Relaxed structures from a DFT study of these cases:
- bulk tetragonal (P4mm) BaTiO3; stress-free
- bulk rock-salt TiN; stress-free
- a shorted capacitor of tetragonal (P4mm) BaTiO3 (001) between TiN(001) electrodes; 17 cation planes thick, ending in BaO, rock-salt TiN strained to fit the film, abrupt single-domain model

They can include metastable forms, forms that only their symmetry keeps from distorting, and reference structures, such as a clean host or a free molecule. Many lattices were held, and may come from another functional. Learned potentials proposed many of the starting structures, and made any amorphous part.

A periodic stack of film and electrode (9 Ba, 10 N, 25 O and 18 Ti atoms), relaxed in r2SCAN+rVV10 with its third lattice vector free:
62
Lattice="3.9652 0 0 0 3.9652 0 0 0 47.1086" pbc="T T T"
Ba 0 0 0.026
O 1.983 0 1.819
O 0 1.983 1.819
Ti 1.983 1.983 2.089
O 1.983 1.983 3.868
Ba 0 0 4.101
O 1.983 0 5.997
O 0 1.983 5.997
Ti 1.983 1.983 6.206
O 1.983 1.983 8.01
Ba 0 0 8.184
O 1.983 0 10.114
O 0 1.983 10.114
Ti 1.983 1.983 10.289
O 1.983 1.983 12.107
Ba 0 0 12.258
O 1.983 0 14.203
O 0 1.983 14.203
Ti 1.983 1.983 14.361
O 1.983 1.983 16.189
Ba 0 0 16.325
O 1.983 0 18.279
O 0 1.983 18.279
Ti 1.983 1.983 18.427
O 1.983 1.983 20.263
Ba 0 0 20.385
O 1.983 0 22.34
O 0 1.983 22.34
Ti 1.983 1.983 22.476
O 1.983 1.983 24.321
Ba 0 0 24.432
O 1.983 0 26.398
O 0 1.983 26.398
Ti 1.983 1.983 26.523
O 1.983 1.983 28.374
Ba 0 0 28.467
O 1.983 0 30.472
O 0 1.983 30.472
Ti 1.983 1.983 30.583
Ba 0 0 32.449
O 1.983 1.983 32.412
N 1.983 0 35.203
N 0 1.983 35.203
Ti 1.983 1.983 35.459
Ti 0 0 35.566
Ti 1.983 0 37.497
Ti 0 1.983 37.497
N 1.983 1.983 37.522
N 0 0 37.619
Ti 1.983 1.983 39.616
N 1.983 0 39.708
N 0 1.983 39.708
Ti 0 0 39.796
N 1.983 1.983 41.801
N 0 0 41.881
Ti 1.983 0 41.927
Ti 0 1.983 41.927
Ti 0 0 43.861
N 1.983 0 44.152
N 0 1.983 44.152
Ti 1.983 1.983 44.714
O 1.983 1.983 46.524
